Relaxed structures from a DFT study of C at the coincidence interface of Ru(0001) with Si-terminated 3C-SiC(111)

They can include metastable forms and reference structures, such as a clean host or a free molecule. Learned potentials proposed many of the starting structures, and made any amorphous part.

A slab (C36Ru84Si36, net moment 8.7 μB), relaxed in r2SCAN with the first 30 atoms held:
156
Lattice="8.1126 4.6838 0 -8.1126 4.6838 0 0 0 35.72" pbc="T T F"
Si 0.049 0.054 14.022
Si -2.673 1.611 14.022
Si 2.736 1.611 14.022
Si -5.365 3.158 14.022
Si 0.044 3.159 14.022
Si 5.453 3.158 14.022
Si -2.655 4.737 14.022
Si 2.754 4.737 14.022
Si 0.032 6.295 14.022
C 0.943 1.608 14.496
C -1.761 6.291 14.496
C 3.647 6.291 14.496
C -1.761 3.169 14.671
C 3.648 3.169 14.671
C -4.466 4.73 14.707
C 0.943 4.73 14.707
C 6.351 4.73 14.707
C 0.943 7.853 14.671
Ru -1.768 1.61 16.535
Ru -5.817 3.943 16.535
Ru -0.408 3.943 16.535
Ru 5 3.943 16.535
Ru -3.108 3.953 16.535
Ru 2.301 3.953 16.535
Ru -4.472 6.295 16.535
Ru 0.937 6.294 16.535
Ru -0.404 8.637 16.535
Ru 0.943 1.608 16.589
Ru -1.761 6.291 16.589
Ru 3.647 6.291 16.589
Si 0.041 0.045 6.496
Si -2.661 1.607 6.496
Si 2.747 1.607 6.496
Si -5.367 3.17 6.496
Si 0.041 3.17 6.496
Si 5.45 3.17 6.496
Si -2.663 4.729 6.496
Si 2.745 4.729 6.496
Si 0.043 6.291 6.496
C 0.943 1.608 7.087
C -1.761 3.169 7.092
C 3.647 3.169 7.092
C -4.465 4.73 7.093
C 0.943 4.73 7.093
C 6.352 4.73 7.093
C -1.761 6.291 7.087
C 3.647 6.291 7.087
C 0.943 7.853 7.092
Si 0.943 1.608 8.992
Si -1.761 3.169 8.998
Si 3.647 3.169 8.998
Si -4.465 4.73 8.999
Si 0.943 4.73 8.999
Si 6.352 4.73 8.999
Si -1.761 6.291 8.992
Si 3.647 6.291 8.992
Si 0.943 7.853 8.998
C -0.856 1.608 9.605
C -3.565 3.165 9.605
C 1.843 3.165 9.605
C -6.271 4.733 9.606
C -0.862 4.733 9.605
C 4.546 4.733 9.605
C -3.56 6.292 9.605
C 1.849 6.292 9.605
C -0.861 7.849 9.605
Si -0.856 1.608 11.506
Si -3.565 3.166 11.505
Si 1.843 3.166 11.505
Si -6.27 4.733 11.506
Si -0.862 4.733 11.506
Si 4.547 4.733 11.506
Si -3.56 6.292 11.506
Si 1.848 6.292 11.506
Si -0.861 7.849 11.505
C 0.032 0.034 12.114
C -2.647 1.605 12.114
C 2.761 1.605 12.114
C -5.372 3.183 12.114
C 0.036 3.183 12.114
C 5.444 3.183 12.114
C -2.672 4.718 12.114
C 2.736 4.718 12.114
C 0.057 6.289 12.114
Ru -3.104 2.396 18.617
Ru -0.419 2.393 18.618
Ru 2.305 2.396 18.617
Ru -7.167 4.719 18.618
Ru -4.465 4.731 18.62
Ru -1.758 4.719 18.618
Ru 0.944 4.731 18.62
Ru 3.65 4.719 18.618
Ru 6.352 4.731 18.62
Ru -3.123 7.077 18.617
Ru -0.399 7.08 18.617
Ru 2.285 7.077 18.617
Ru -1.76 1.608 20.745
Ru -5.818 3.95 20.746
Ru -3.113 3.95 20.745
Ru -0.409 3.95 20.746
Ru 2.296 3.95 20.745
Ru 4.999 3.95 20.746
Ru -4.464 6.292 20.745
Ru 0.944 6.292 20.745
Ru -0.409 8.634 20.745
Ru 0.943 1.608 20.759
Ru -1.761 6.292 20.759
Ru 3.647 6.292 20.759
Ru -3.11 2.39 22.89
Ru -0.412 2.39 22.89
Ru 2.298 2.39 22.89
Ru -7.17 4.727 22.89
Ru -4.465 4.73 22.895
Ru -1.761 4.727 22.89
Ru 0.943 4.73 22.895
Ru 3.647 4.727 22.89
Ru 6.351 4.731 22.895
Ru -3.116 7.074 22.89
Ru -0.406 7.074 22.89
Ru 2.292 7.074 22.89
Ru -1.76 1.609 25.027
Ru 0.944 1.608 25.026
Ru -5.817 3.95 25.027
Ru -3.111 3.95 25.027
Ru -0.408 3.95 25.027
Ru 2.297 3.95 25.027
Ru 5 3.95 25.027
Ru -4.464 6.293 25.027
Ru -1.76 6.292 25.026
Ru 0.944 6.293 25.027
Ru 3.648 6.292 25.026
Ru -0.407 8.634 25.027
Ru -3.11 2.39 27.163
Ru -0.406 2.391 27.163
Ru 2.298 2.39 27.163
Ru -7.167 4.732 27.163
Ru -4.462 4.733 27.165
Ru -1.758 4.732 27.163
Ru 0.947 4.733 27.165
Ru 3.65 4.732 27.163
Ru 6.355 4.733 27.165
Ru -3.11 7.075 27.163
Ru -0.406 7.074 27.163
Ru 2.298 7.075 27.163
Ru -1.757 1.611 29.208
Ru 0.946 1.61 29.211
Ru -5.814 3.952 29.208
Ru -3.109 3.951 29.208
Ru -0.406 3.952 29.208
Ru 2.299 3.951 29.208
Ru 5.002 3.952 29.208
Ru -4.461 6.295 29.208
Ru -1.758 6.294 29.211
Ru 0.947 6.295 29.208
Ru 3.65 6.294 29.211
Ru -0.405 8.635 29.208
